Relaxed structures from a DFT study of an O vacancy near the interface of amorphous SiO2 on amorphous InGaZnO4

They can include metastable forms and reference structures, such as a clean host or a free molecule. Learned potentials proposed many of the starting structures, and made any amorphous part.

A reaction's end (Ga20H2In20O149Si35Zn20, charge +2), relaxed in r2SCAN:
246
Lattice="11 0 0 0 11 0 0 0 26.3236" pbc="T T T"
O 6.915 4.504 0.059
O 4.687 10.253 0.088
O 7.587 10.038 0.179
Si 9.261 10.218 0.208
O 6.542 1.897 0.392
O 4.598 3.894 0.481
O 1.558 7.462 0.51
Zn 0.424 5.788 0.555
Ga 6.192 0.146 0.745
Zn 8.525 2.296 0.722
O 2.302 2.424 0.717
O 2.023 10.334 0.741
O 9.551 0.681 0.824
In 5.48 5.854 0.966
O 9.514 5.99 0.976
O 6.633 7.564 1.173
O 9.984 9.101 1.167
Zn 3.069 3.983 1.782
In 8.649 7.587 1.835
H 10.32 1.326 1.948
Ga 0.977 8.725 1.855
In 1.912 0.911 2.113
O 1.243 4.814 2.087
H 8.58 3.113 2.201
O 6.059 10.711 2.515
O 10.934 1.752 2.667
O 4.349 5.377 2.686
Zn 4.654 9.317 2.692
O 2.803 8.498 2.824
O 0.017 7.488 3.036
Ga 0.5 3.481 3.111
O 0.778 10.244 3.122
O 5.815 2.736 3.153
O 3.495 0.065 3.307
Zn 7.759 2.432 3.459
O 2.212 2.706 3.538
O 8.181 8.471 3.645
Ga 5.569 4.448 3.797
Zn 3.705 6.973 3.759
O 7.062 5.515 3.855
Zn 7.463 10.198 3.861
Zn 0.823 5.983 3.954
In 5.17 1.027 4.124
O 8.546 0.79 4.177
Ga 2.292 9.867 4.152
O 5.187 8.17 4.28
O 10.57 4.356 4.441
In 10.605 0.519 4.639
In 9.964 8.119 4.753
O 2.477 6.091 4.926
Zn 6.873 7.302 4.868
Ga 2.518 2.146 5.31
In 8.508 4.818 5.289
O 6.271 10.751 5.345
O 1.669 0.512 5.369
O 7.344 3.067 5.445
O 4.78 4.5 5.451
O 2.678 8.992 5.681
O 10.517 9.778 5.742
O 4.233 1.799 5.827
O 8.638 6.828 5.752
O 0.234 6.926 6.021
Zn 5.066 9.202 6.036
O 10.146 1.809 6.257
Ga 3.203 4.968 6.319
In 7.97 1.193 6.371
O 1.904 3.548 6.386
Zn 10.926 3.583 6.505
Ga 1.919 7.5 6.504
Ga 5.668 3.526 6.785
O 6.285 7.885 6.965
O 9.477 4.714 7.224
In 2.033 10.431 7.273
O 3.078 6.399 7.434
O 6.141 1.82 7.54
Ga 10.044 6.55 7.456
O 8.224 10.492 7.537
O 6.662 4.898 7.611
O 4.255 10.106 7.575
Ga 4.531 0.924 7.703
Zn 10.091 9.743 7.653
O 4.052 3.881 7.909
Ga 7.55 8.817 7.928
O 2.749 1.273 8.077
O 1.534 8.561 8.114
O 9.242 8.043 8.2
Zn 10.351 1.577 8.406
O 8.505 2.202 8.406
Zn 5.703 6.605 8.414
Ga 2.403 3.024 8.451
O 0.348 10.948 8.457
Ga 7.98 4.013 8.604
O 0.535 3.2 8.739
O 0.413 6.067 8.701
Ga 6.841 1.456 9.387
In 2.286 6.957 9.396
O 4.346 7.634 9.501
O 5.047 0.708 9.637
O 6.873 9.059 9.635
Ga 10.786 4.649 9.672
In 4.791 9.598 9.82
O 6.638 3.282 9.888
Zn 4.848 4.089 9.884
O 8.953 4.945 9.875
Zn 0.918 9.678 10.042
O 3.117 3.017 10.23
O 6.259 6.074 10.403
O 3.475 5.541 10.567
O 2.844 10.141 10.733
O 7.659 0.695 10.836
O 10.297 10.394 10.841
In 3.121 1.138 11.036
In 8.362 9.65 10.973
O 1.372 8.012 11.057
Ga 7.922 5.851 11.2
O 0.526 4.986 11.322
Ga 4.763 6.727 11.324
O 9.74 2.552 11.394
Zn 2.351 4.265 11.532
O 8.94 7.316 11.653
In 7.707 2.627 11.838
Ga 10.556 0.943 11.855
O 1.255 1.651 11.973
O 4.765 8.524 12.022
O 5.659 2.512 12.308
In 0.134 6.93 12.352
Zn 10.517 3.875 12.613
O 7.6 4.638 12.552
In 2.695 8.944 12.755
O 7.583 9.496 12.889
O 3.574 1.125 13.092
O 4.566 5.74 13.061
O 9.899 0.082 13.409
O 2.185 6.884 13.364
Si 5.092 1.556 13.53
O 2.451 4.19 13.455
Ga 5.747 9.211 13.54
O 5.912 0.152 13.634
O 10.219 5.534 13.645
Zn 8.499 7.885 13.569
O 10.394 8.418 13.674
O 1.348 10.191 13.725
Zn 7.887 0.203 13.858
In 5.965 4.247 13.901
Si 3.113 5.645 13.89
In 1.874 2.08 14.014
O 8.188 2.12 14.013
O 10.822 2.711 14.124
Si 10.818 9.913 14.135
O 6.597 7.735 14.372
O 4.06 9.225 14.505
O 5.115 2.56 14.767
Si 9.439 2.58 14.976
Si 9.739 5.488 15.194
O 8.629 6.684 15.393
O 9.061 4.061 15.524
O 3.416 5.68 15.474
O 6.351 5.306 15.552
Si 6.971 6.75 15.621
O 10.357 10.055 15.698
O 2.081 2.072 15.986
O 0.008 5.721 16.145
Si 4.029 9.717 16.076
O 9.708 1.579 16.21
O 5.37 10.605 16.25
O 7.881 10.799 16.423
O 2.723 10.564 16.477
Si 9.492 0.036 16.648
O 4.373 3.761 17.041
Si 3.577 5.144 17.006
O 6.62 7.451 17.028
Si 2.448 1.039 17.14
O 4.183 8.494 17.107
Si 6.493 0.205 17.223
O 6.296 1.804 17.371
O 2.078 4.987 17.618
Si 0.562 5.543 17.642
Si 4.95 2.553 17.916
Si 5.234 7.531 17.871
O 3.774 1.442 18.003
O 4.444 6.133 17.96
O 1.241 0.959 18.213
O 9.893 10.796 18.182
O 0.541 7.026 18.3
O 10.592 4.565 18.506
O 6.448 10.55 18.705
Si 10.897 0.738 19.051
O 10.049 2.096 19.311
O 5.716 8.098 19.322
O 5.357 3.134 19.384
O 2.584 8.095 19.639
Si 1.121 7.402 19.746
Si 10.351 3.601 19.779
Si 5.844 9.628 19.882
O 4.319 9.981 20.324
O 3.128 4.104 20.376
O 0.267 0.059 20.462
O 0.141 8.428 20.525
Si 4.702 3.904 20.622
O 1.272 6.047 20.607
O 0.671 3.51 20.702
O 9.156 4.176 20.75
O 5.299 5.397 20.867
Si 3.322 8.84 20.88
Si 1.775 4.599 21.076
O 6.7 9.802 21.242
Si 0.601 9.758 21.34
O 2.171 9.598 21.729
O 4.068 7.689 21.776
O 4.922 3.048 21.984
Si 5.04 6.433 22.077
Si 8.829 4.001 22.316
O 6.514 6.99 22.441
O 7.505 3.117 22.532
O 1.956 4.704 22.676
O 10.829 9.878 22.739
Si 6.73 10.414 22.754
O 6.047 0.882 22.855
Si 6.074 2.481 22.948
O 10.102 3.37 23.093
O 8.581 5.451 23.116
O 8.919 8.118 23.068
O 8.307 10.68 23.064
O 4.404 5.572 23.342
Si 7.859 6.934 23.287
Si 9.442 9.621 23.471
O 6.077 9.429 23.845
Si 2.964 5.002 23.876
O 5.749 2.959 24.477
Si 10.542 3.373 24.652
O 2.978 3.596 24.724
O 2.386 6.225 24.792
O 0.708 2.288 24.927
O 7.506 6.918 24.89
O 2.837 8.998 25.024
O 9.751 9.828 25.048
O 2.953 0.831 25.08
O 10.881 4.883 25.189
Si 2.264 2.296 25.399
O 9.129 3.115 25.456
In 8.697 5.261 25.569
In 6.142 8.48 25.617
Si 2.768 7.504 25.703
Si 3.111 10.387 25.841
Si 5.882 3.263 26.042
O 4.321 7.27 26.208

A reaction's end (Ga20H2In20O149Si35Zn20, charge +2), relaxed in r2SCAN:
246
Lattice="11 0 0 0 11 0 0 0 26.3236" pbc="T T T"
Si 9.281 9.928 0.048
O 6.953 4.474 0.105
O 7.581 9.958 0.147
O 4.647 10.245 0.148
O 9.789 0.424 0.235
O 6.689 1.806 0.32
O 1.563 7.443 0.531
O 4.662 3.745 0.559
Zn 0.44 5.755 0.597
Ga 6.195 0.078 0.748
O 2.224 2.461 0.724
O 1.952 10.33 0.742
In 5.467 5.795 0.96
O 9.524 5.875 1.056
O 6.723 7.434 1.103
O 9.972 8.979 1.175
Zn 3.086 3.916 1.88
Ga 0.943 8.715 1.866
In 1.612 0.942 2.039
In 8.678 7.474 1.95
H 8.485 3.515 2.2
O 1.274 4.868 2.151
H 9.003 2.959 2.328
O 6.026 10.733 2.523
O 4.36 5.395 2.694
Zn 4.543 9.395 2.674
O 2.737 8.528 2.844
O 10.897 1.903 2.864
O 10.954 7.501 3.075
O 0.688 10.243 3.13
O 3.389 0.136 3.215
O 5.844 2.79 3.173
Ga 0.574 3.543 3.232
O 2.35 2.847 3.573
Zn 7.647 2.391 3.666
Zn 3.687 7.01 3.74
O 8.161 8.507 3.667
Ga 5.581 4.515 3.827
O 7.107 5.547 3.862
Zn 7.389 10.207 3.908
Zn 0.815 6.047 3.999
In 5.058 1.053 4.076
Ga 2.233 9.957 4.144
O 8.49 0.808 4.232
O 5.167 8.208 4.246
O 10.588 4.458 4.531
In 10.588 0.653 4.618
In 9.96 8.227 4.793
Zn 6.858 7.359 4.89
O 2.479 6.162 4.952
Ga 2.539 2.217 5.319
O 6.17 10.796 5.325
O 1.673 0.589 5.366
In 8.529 4.905 5.357
O 7.356 3.153 5.526
O 4.804 4.578 5.479
O 2.66 9.075 5.672
O 4.256 1.866 5.833
O 8.636 6.916 5.79
O 10.486 9.909 5.754
Zn 5.017 9.238 6.019
O 0.234 7.037 6.06
O 10.128 1.887 6.292
Ga 3.208 5.03 6.331
In 7.983 1.258 6.439
O 1.918 3.607 6.415
Zn 10.933 3.655 6.533
Ga 1.935 7.576 6.52
Ga 5.667 3.576 6.816
O 6.26 7.925 6.954
O 9.487 4.793 7.282
In 2.013 10.503 7.269
O 3.081 6.46 7.449
Ga 10.058 6.634 7.493
O 8.174 10.532 7.548
O 6.144 1.866 7.568
O 6.668 4.947 7.647
O 4.244 10.139 7.587
Ga 4.54 0.952 7.698
Zn 10.058 9.84 7.665
O 4.063 3.944 7.929
Ga 7.528 8.845 7.929
O 2.762 1.326 8.072
O 1.56 8.63 8.145
O 9.24 8.123 8.227
Zn 10.365 1.652 8.435
O 8.508 2.247 8.447
Zn 5.698 6.634 8.424
O 0.343 0.013 8.472
Ga 2.419 3.074 8.461
Ga 7.977 4.056 8.647
O 0.414 6.139 8.74
O 0.551 3.262 8.754
Ga 6.829 1.484 9.421
In 2.3 6.998 9.413
O 4.359 7.655 9.515
O 5.043 0.736 9.648
O 6.861 9.075 9.64
Ga 10.79 4.704 9.685
In 4.782 9.626 9.813
O 6.638 3.311 9.919
Zn 4.856 4.129 9.912
O 8.959 4.967 9.922
Zn 0.926 9.693 10.034
O 3.128 3.043 10.243
O 6.261 6.089 10.43
O 3.474 5.571 10.587
O 2.848 10.163 10.738
O 10.301 10.394 10.843
O 7.66 0.707 10.854
In 3.127 1.16 11.042
In 8.362 9.653 10.973
O 1.383 8.035 11.082
Ga 7.919 5.869 11.238
O 0.536 5.003 11.338
Ga 4.768 6.747 11.345
O 9.746 2.555 11.406
Zn 2.359 4.284 11.547
O 8.941 7.336 11.669
Ga 10.563 0.944 11.853
In 7.718 2.642 11.863
O 1.258 1.661 11.98
O 4.766 8.537 12.037
O 5.669 2.515 12.329
In 0.142 6.938 12.365
Zn 10.538 3.872 12.62
O 7.595 4.649 12.582
In 2.699 8.954 12.761
O 7.582 9.505 12.892
O 3.578 1.13 13.101
O 4.567 5.747 13.079
O 9.904 0.086 13.409
O 2.186 6.89 13.386
Si 5.094 1.559 13.546
O 2.453 4.194 13.472
O 10.21 5.535 13.642
Zn 8.507 7.902 13.585
Ga 5.753 9.216 13.553
O 5.914 0.157 13.662
O 10.404 8.424 13.682
O 1.356 10.206 13.729
Zn 7.891 0.212 13.853
In 5.958 4.254 13.92
Si 3.114 5.65 13.907
In 1.878 2.075 14.028
O 8.195 2.126 14.03
O 10.83 2.714 14.14
Si 10.826 9.921 14.134
O 6.614 7.748 14.398
O 4.066 9.214 14.514
O 5.104 2.566 14.783
Si 9.448 2.581 14.993
Si 9.75 5.489 15.196
O 8.643 6.686 15.415
O 9.079 4.063 15.544
O 3.428 5.674 15.49
O 6.36 5.312 15.568
Si 6.986 6.754 15.642
O 10.366 10.055 15.696
O 2.054 2.04 16.007
O 0.041 5.726 16.121
Si 4.036 9.695 16.086
O 9.707 1.571 16.223
O 5.375 10.58 16.27
O 7.885 10.78 16.43
O 2.726 10.536 16.479
Si 9.494 0.024 16.647
Si 3.592 5.133 17.017
O 4.384 3.749 17.056
O 6.635 7.446 17.054
O 4.188 8.469 17.113
Si 6.502 0.185 17.235
Si 2.448 1.005 17.15
O 6.304 1.784 17.369
O 2.09 4.968 17.626
Si 0.575 5.526 17.622
Si 4.956 2.527 17.915
Si 5.242 7.519 17.889
O 3.781 1.417 17.996
O 4.454 6.12 17.978
O 1.266 0.892 18.249
O 9.898 10.754 18.175
O 0.544 6.995 18.309
O 10.583 4.538 18.447
O 6.461 10.541 18.725
Si 10.898 0.689 19.051
O 10.063 2.06 19.267
O 5.71 8.095 19.343
O 5.361 3.084 19.393
O 2.572 8.146 19.605
Si 10.336 3.573 19.714
Si 1.149 7.379 19.74
Si 5.849 9.625 19.904
O 4.327 9.991 20.35
O 3.112 3.945 20.446
O 0.208 0.015 20.48
O 0.15 8.368 20.544
Si 4.702 3.841 20.634
O 1.395 6.029 20.59
O 0.636 3.523 20.66
O 9.105 4.112 20.654
O 5.213 5.372 20.817
Si 3.302 8.859 20.869
Si 1.775 4.551 21.086
Si 0.576 9.716 21.348
O 6.706 9.802 21.268
O 2.151 9.611 21.726
O 4.008 7.675 21.751
O 5.013 3.025 22.002
Si 4.969 6.41 22.026
Si 8.841 3.934 22.23
O 6.44 6.955 22.376
O 7.61 2.937 22.517
O 1.912 4.657 22.699
O 10.785 9.798 22.746
O 8.857 7.985 22.756
Si 6.705 10.347 22.805
O 6.058 0.828 22.95
Si 6.14 2.429 22.969
O 10.197 3.439 22.968
O 8.496 5.355 22.995
Si 7.816 6.831 23.15
O 8.283 10.545 23.199
O 4.368 5.55 23.299
Si 9.391 9.385 23.39
Si 2.945 5.001 23.875
O 5.991 9.356 23.85
O 5.855 2.965 24.491
Si 10.615 3.498 24.527
O 0.742 2.389 24.847
O 3.03 3.621 24.759
O 2.387 6.241 24.776
O 7.538 6.874 24.771
O 9.61 9.179 24.98
O 2.937 0.847 25.123
O 10.883 4.989 25.139
O 2.835 8.999 25.06
O 9.169 3.222 25.284
Si 2.268 2.331 25.411
In 8.7 5.304 25.596
In 6.178 8.387 25.599
Si 2.765 7.498 25.719
Si 3.08 10.394 25.881
Zn 8.591 1.69 26.078
Si 5.959 3.213 26.075
O 4.325 7.237 26.218

A reaction's end (Ga20H2In20O149Si35Zn20, charge +2), relaxed in r2SCAN:
246
Lattice="11 0 0 0 11 0 0 0 26.3236" pbc="T T T"
Si 9.35 10.14 0.058
O 7.691 10.07 0.18
O 4.743 10.267 0.152
O 6.747 1.886 0.395
Zn 0.582 5.737 0.407
O 9.86 0.62 0.527
O 4.708 3.754 0.54
O 1.67 7.454 0.474
O 2.115 2.38 0.703
O 1.995 10.297 0.652
Ga 6.274 0.166 0.756
Zn 8.767 2.239 0.831
In 5.548 5.818 0.933
O 9.673 5.929 0.926
O 10.124 9.088 1.032
O 6.809 7.468 1.111
In 0.822 0.814 1.429
In 8.849 7.572 1.749
Zn 3.248 3.766 1.819
Ga 1.081 8.729 1.81
O 1.446 4.893 1.984
H 8.587 3.173 2.198
O 6.148 10.784 2.52
O 4.4 5.489 2.648
Zn 4.597 9.52 2.701
O 2.778 8.586 2.807
O 10.931 2.017 2.86
O 0.02 7.543 2.974
O 0.69 10.32 3.012
Ga 0.87 3.523 3.069
O 5.809 2.826 3.177
O 3.603 0.113 3.371
O 8.308 8.613 3.449
Zn 7.75 2.635 3.534
O 2.575 3.086 3.638
Zn 1.117 6.134 3.614
Zn 3.763 7.098 3.717
Ga 5.499 4.522 3.814
Zn 7.57 10.318 3.826
H 9.996 4.685 3.941
O 7.055 5.512 3.897
In 5.219 1.086 4.14
Ga 2.24 10.124 4.059
O 8.52 0.968 4.19
O 5.214 8.3 4.247
O 10.863 4.539 4.347
Zn 6.938 7.464 4.418
In 10.599 0.739 4.6
In 10.001 8.195 4.734
O 2.501 6.257 4.912
O 1.661 0.69 5.319
Ga 2.605 2.266 5.291
O 6.362 10.807 5.354
O 7.227 3.13 5.55
O 4.793 4.649 5.504
O 2.451 9.141 5.594
O 8.464 7.098 5.651
O 10.315 9.969 5.659
O 4.32 1.939 5.878
In 7.859 5.152 5.872
O 0.187 7.081 6.089
Zn 5.21 9.25 6.052
O 10.107 1.962 6.272
Ga 3.171 5.071 6.297
In 7.948 1.234 6.382
O 1.889 3.637 6.394
Zn 10.867 3.74 6.487
Ga 1.909 7.611 6.469
Ga 5.523 3.41 6.76
O 6.24 7.922 7.13
O 9.482 4.912 7.216
In 2.004 10.502 7.219
O 3.02 6.479 7.428
O 4.224 10.102 7.52
O 6.128 1.782 7.631
O 6.642 4.854 7.637
Ga 10.139 6.676 7.57
Zn 10.018 9.872 7.589
O 8.133 10.592 7.685
Ga 4.532 0.877 7.797
O 4.034 3.936 7.938
Ga 7.538 8.86 8.004
O 2.756 1.309 8.067
O 9.261 8.146 8.235
O 1.549 8.635 8.159
O 0.326 0.013 8.403
Zn 10.36 1.655 8.352
Ga 2.386 3.064 8.43
O 8.503 2.242 8.453
Zn 5.686 6.672 8.514
O 0.521 3.261 8.734
Ga 7.887 3.973 8.755
O 0.413 6.111 8.809
Ga 6.87 1.387 9.409
In 2.283 6.988 9.41
O 4.311 7.635 9.575
O 5.038 0.66 9.699
Ga 10.755 4.657 9.712
O 6.874 9.031 9.733
O 6.584 3.234 9.948
Zn 4.803 4.069 9.91
O 8.921 4.959 9.913
In 4.796 9.575 9.916
Zn 0.912 9.655 9.976
O 3.083 3.001 10.229
O 6.235 6.051 10.435
O 3.448 5.525 10.587
O 2.825 10.129 10.757
O 10.313 10.379 10.822
O 7.663 0.67 10.887
In 3.086 1.126 11.041
In 8.389 9.623 11.031
O 1.361 8.012 11.091
Ga 7.895 5.85 11.259
O 9.712 2.548 11.416
O 0.498 4.967 11.36
Ga 4.731 6.694 11.371
Zn 2.32 4.242 11.539
O 8.927 7.308 11.689
Ga 10.538 0.93 11.834
In 7.684 2.594 11.891
O 1.228 1.657 11.975
O 4.756 8.504 12.053
O 5.638 2.498 12.351
In 0.134 6.912 12.375
Zn 10.496 3.854 12.645
O 7.572 4.616 12.587
In 2.671 8.939 12.76
O 7.585 9.477 12.947
O 3.551 1.098 13.095
O 4.548 5.709 13.085
O 9.884 0.067 13.394
O 2.174 6.865 13.392
O 2.427 4.166 13.464
O 5.891 0.124 13.648
Si 5.063 1.522 13.555
Zn 8.505 7.867 13.615
Ga 5.74 9.181 13.566
O 10.191 5.522 13.663
O 10.401 8.411 13.687
O 1.344 10.205 13.735
Zn 7.869 0.18 13.91
In 5.931 4.206 13.933
Si 3.091 5.615 13.907
In 1.849 2.048 14.014
O 8.169 2.097 14.055
Si 10.813 9.914 14.13
O 10.804 2.694 14.156
O 6.577 7.68 14.372
O 4.047 9.19 14.519
O 5.084 2.514 14.802
Si 9.424 2.564 15.009
Si 9.727 5.469 15.214
O 8.619 6.668 15.423
O 3.412 5.629 15.488
O 9.047 4.046 15.554
O 6.352 5.262 15.576
Si 6.957 6.713 15.63
O 10.361 10.055 15.695
O 2.116 2.064 15.976
O 0.01 5.692 16.149
Si 4.018 9.681 16.087
O 9.695 1.566 16.244
O 5.37 10.554 16.262
O 7.883 10.765 16.409
O 2.718 10.54 16.474
Si 9.491 0.015 16.654
Si 3.575 5.09 17.017
O 6.595 7.425 17.026
Si 2.456 1.021 17.126
O 4.393 3.723 17.068
O 4.157 8.46 17.123
Si 6.498 0.158 17.225
O 6.302 1.754 17.384
O 2.074 4.912 17.62
Si 0.569 5.495 17.641
Si 4.958 2.504 17.933
Si 5.212 7.491 17.874
O 3.775 1.4 18.01
O 4.424 6.094 17.969
O 1.228 0.956 18.171
O 9.891 10.761 18.187
O 0.58 6.977 18.298
O 10.587 4.534 18.507
O 6.479 10.491 18.702
Si 10.906 0.713 19.033
O 10.053 2.061 19.312
O 5.712 8.043 19.323
O 5.363 3.064 19.411
O 2.627 8.04 19.636
Si 1.158 7.36 19.74
Si 10.348 3.566 19.776
Si 5.862 9.573 19.874
O 4.343 9.945 20.314
O 0.33 0.041 20.429
O 3.128 4.06 20.368
O 0.181 8.41 20.486
Si 4.699 3.851 20.633
O 1.292 6.021 20.629
O 0.662 3.49 20.71
O 9.135 4.12 20.73
O 5.308 5.342 20.863
Si 3.36 8.794 20.874
Si 1.784 4.562 21.081
O 6.714 9.716 21.236
Si 0.652 9.735 21.298
O 2.21 9.558 21.716
O 4.102 7.648 21.779
O 4.894 3.006 22.008
Si 5.066 6.384 22.071
Si 8.814 3.939 22.295
O 6.536 6.929 22.445
O 7.474 3.087 22.528
O 1.988 4.642 22.682
O 10.864 9.864 22.683
Si 6.757 10.369 22.728
O 6.054 0.825 22.791
O 8.947 8.066 22.848
Si 6.059 2.418 22.946
O 8.342 10.648 22.987
O 10.069 3.273 23.068
O 8.616 5.394 23.085
Si 7.921 6.89 23.222
O 4.441 5.522 23.335
Si 9.454 9.543 23.331
Si 2.993 4.992 23.872
O 6.145 9.412 23.866
O 5.75 2.822 24.498
Si 10.592 3.324 24.598
O 2.437 6.258 24.741
O 0.771 2.231 24.806
O 3.012 3.63 24.79
O 7.674 6.948 24.84
O 9.72 9.613 24.921
O 2.976 9.013 25.011
O 3.043 0.857 25.107
O 10.968 4.846 25.071
Si 2.293 2.302 25.391
O 9.245 3.09 25.516
In 8.781 5.236 25.543
In 6.268 8.445 25.622
Si 2.875 7.513 25.668
Si 3.191 10.402 25.852
Si 5.99 3.192 26.038
O 6.939 4.521 26.248
O 4.432 7.238 26.151

A reaction's end (Ga20H2In20O149Si35Zn20, charge +2), relaxed in r2SCAN:
246
Lattice="11 0 0 0 11 0 0 0 26.3236" pbc="T T T"
Si 9.346 9.959 0.003
O 9.872 0.449 0.143
O 7.016 4.49 0.083
O 4.714 10.258 0.118
O 7.649 9.986 0.165
O 6.745 1.831 0.331
O 4.726 3.78 0.546
Zn 0.533 5.741 0.508
O 1.625 7.458 0.518
Ga 6.246 0.1 0.745
O 2.299 2.426 0.68
O 2.037 10.335 0.729
In 5.542 5.812 0.972
O 9.618 5.886 0.978
O 6.825 7.427 1.094
O 10.088 9.027 1.111
Zn 3.131 3.926 1.787
Ga 0.991 8.736 1.846
In 8.83 7.508 1.862
In 1.678 0.941 2.026
O 1.361 4.856 2.045
H 9.012 3.136 2.434
H 8.539 3.74 2.361
O 6.03 10.757 2.512
O 4.338 5.447 2.659
Zn 4.524 9.447 2.655
O 10.966 1.91 2.816
O 2.736 8.55 2.843
O 10.955 7.526 3.06
O 0.712 10.266 3.109
O 5.824 2.801 3.175
Ga 0.678 3.547 3.162
O 3.42 0.135 3.259
O 2.442 2.841 3.546
O 8.216 8.603 3.502
Zn 7.67 2.57 3.711
Zn 3.65 7.031 3.729
Ga 5.46 4.502 3.816
Zn 7.461 10.299 3.833
O 7.01 5.493 3.888
Zn 0.796 6.05 3.965
In 5.097 1.064 4.099
O 8.486 0.92 4.181
O 5.132 8.259 4.229
Ga 2.222 9.977 4.16
O 10.744 4.457 4.439
Zn 6.852 7.442 4.495
In 10.582 0.694 4.572
In 9.914 8.214 4.789
O 2.445 6.209 4.971
Ga 2.546 2.234 5.312
O 6.241 10.797 5.323
O 1.667 0.609 5.369
O 4.748 4.593 5.496
O 7.231 3.109 5.59
O 8.405 7.091 5.69
O 2.588 9.075 5.684
O 10.368 9.951 5.7
In 7.955 5.104 5.803
O 4.279 1.909 5.857
O 0.165 7.062 6.1
Zn 5.107 9.223 6.06
O 10.089 1.909 6.264
Zn 10.813 3.736 6.284
Ga 3.151 5.034 6.34
In 7.943 1.207 6.422
O 1.879 3.595 6.431
Ga 1.901 7.566 6.523
Ga 5.529 3.421 6.782
O 6.181 7.913 7.114
O 9.478 4.867 7.251
In 1.996 10.483 7.275
O 3.026 6.443 7.477
O 6.112 1.776 7.63
O 6.658 4.852 7.595
Ga 10.134 6.633 7.606
Zn 10.016 9.846 7.628
O 4.221 10.095 7.594
O 8.127 10.522 7.614
Ga 4.519 0.882 7.814
O 4.035 3.917 7.952
Ga 7.513 8.812 7.983
O 2.747 1.299 8.096
O 9.241 8.109 8.238
O 1.52 8.606 8.171
Zn 10.378 1.674 8.326
O 0.311 -0.001 8.438
O 8.491 2.221 8.448
Ga 2.371 3.053 8.455
Zn 5.643 6.647 8.495
Ga 7.913 3.982 8.717
O 0.532 3.217 8.82
O 0.417 6.083 8.829
Ga 6.84 1.421 9.438
In 2.273 6.975 9.45
O 4.299 7.636 9.59
O 5.029 0.681 9.723
Ga 10.759 4.626 9.739
O 6.865 9.044 9.714
O 6.595 3.262 9.939
Zn 4.805 4.072 9.934
O 8.924 4.949 9.92
In 4.787 9.583 9.902
Zn 0.9 9.666 10.02
O 3.094 3.004 10.251
O 6.23 6.056 10.425
O 3.45 5.525 10.613
O 2.818 10.134 10.767
O 7.658 0.688 10.894
O 10.299 10.385 10.852
In 8.369 9.634 11.024
In 3.081 1.131 11.066
O 1.352 8.018 11.107
Ga 7.891 5.854 11.248
O 9.714 2.561 11.435
O 0.505 4.975 11.382
Ga 4.736 6.705 11.376
Zn 2.323 4.237 11.564
O 8.915 7.316 11.688
Ga 10.536 0.941 11.853
In 7.689 2.615 11.902
O 1.228 1.664 12.006
O 4.76 8.514 12.061
O 5.641 2.508 12.355
In 0.124 6.917 12.387
O 7.561 4.635 12.59
Zn 10.507 3.859 12.665
In 2.675 8.938 12.774
O 7.579 9.491 12.943
O 3.551 1.111 13.12
O 4.552 5.726 13.099
O 9.884 0.081 13.416
O 2.171 6.871 13.402
O 2.436 4.173 13.492
Si 5.067 1.54 13.565
Zn 8.495 7.877 13.613
Ga 5.743 9.196 13.575
O 5.895 0.142 13.666
O 10.172 5.53 13.666
O 10.388 8.418 13.691
O 1.341 10.201 13.739
Zn 7.873 0.197 13.913
In 5.935 4.23 13.947
Si 3.096 5.629 13.922
In 1.854 2.056 14.052
O 8.174 2.118 14.071
Si 10.811 9.917 14.138
O 10.811 2.707 14.178
O 6.589 7.709 14.404
O 4.051 9.194 14.525
O 5.079 2.54 14.806
Si 9.43 2.577 15.029
Si 9.734 5.484 15.225
O 8.629 6.681 15.446
O 3.424 5.657 15.502
O 9.065 4.06 15.582
O 6.357 5.284 15.592
Si 6.969 6.732 15.657
O 10.367 10.054 15.705
O 2.046 2.036 16.029
O 0.039 5.726 16.127
Si 4.025 9.679 16.094
O 9.695 1.567 16.257
O 5.373 10.555 16.271
O 7.883 10.767 16.412
O 2.721 10.53 16.483
Si 9.491 0.014 16.66
Si 3.588 5.115 17.029
O 4.385 3.735 17.071
O 6.616 7.435 17.062
O 4.172 8.458 17.127
Si 6.501 0.167 17.227
Si 2.446 0.994 17.163
O 6.303 1.765 17.363
O 2.087 4.946 17.632
Si 0.578 5.52 17.626
Si 4.959 2.509 17.92
Si 5.228 7.508 17.9
O 3.783 1.4 18.005
O 4.442 6.108 17.99
O 9.886 10.744 18.19
O 1.264 0.869 18.26
O 0.563 6.99 18.31
O 10.581 4.535 18.444
O 6.48 10.522 18.715
Si 10.895 0.678 19.062
O 10.073 2.055 19.276
O 5.708 8.085 19.349
O 5.377 3.058 19.397
O 2.597 8.148 19.598
Si 10.346 3.571 19.713
Si 1.177 7.375 19.737
Si 5.864 9.617 19.899
O 4.346 9.998 20.343
O 3.127 3.916 20.446
O 0.207 0.006 20.49
O 0.178 8.36 20.544
Si 4.717 3.825 20.633
O 9.114 4.114 20.646
O 1.436 6.025 20.582
O 0.65 3.531 20.655
O 5.219 5.361 20.795
Si 3.327 8.86 20.862
Si 1.799 4.546 21.084
Si 0.602 9.709 21.348
O 6.725 9.795 21.257
O 4.036 7.676 21.742
O 2.179 9.614 21.718
O 5.035 3.02 22.006
Si 4.995 6.406 22.003
Si 8.862 3.925 22.222
O 6.474 6.94 22.335
O 7.631 2.931 22.507
O 1.945 4.662 22.697
O 8.883 7.979 22.716
O 10.825 9.778 22.753
Si 6.741 10.345 22.792
O 6.084 0.82 22.947
O 10.219 3.414 22.943
Si 6.166 2.421 22.966
O 8.528 5.348 22.992
Si 7.841 6.829 23.124
O 8.325 10.55 23.152
O 4.407 5.548 23.282
Si 9.413 9.375 23.36
O 6.056 9.344 23.845
Si 2.992 4.993 23.867
O 5.896 2.959 24.49
Si 10.667 3.488 24.492
O 3.089 3.604 24.733
O 7.568 6.877 24.743
O 0.797 2.381 24.806
O 2.458 6.224 24.797
O 2.904 8.992 25.039
O 9.601 9.156 24.951
O 2.989 0.828 25.066
O 10.948 4.989 25.064
O 9.232 3.231 25.277
Si 2.321 2.308 25.369
In 8.757 5.311 25.544
In 6.247 8.399 25.607
Si 2.836 7.5 25.72
Si 3.145 10.393 25.85
Zn 8.642 1.724 26.111
Si 6.018 3.232 26.066
O 4.396 7.254 26.227
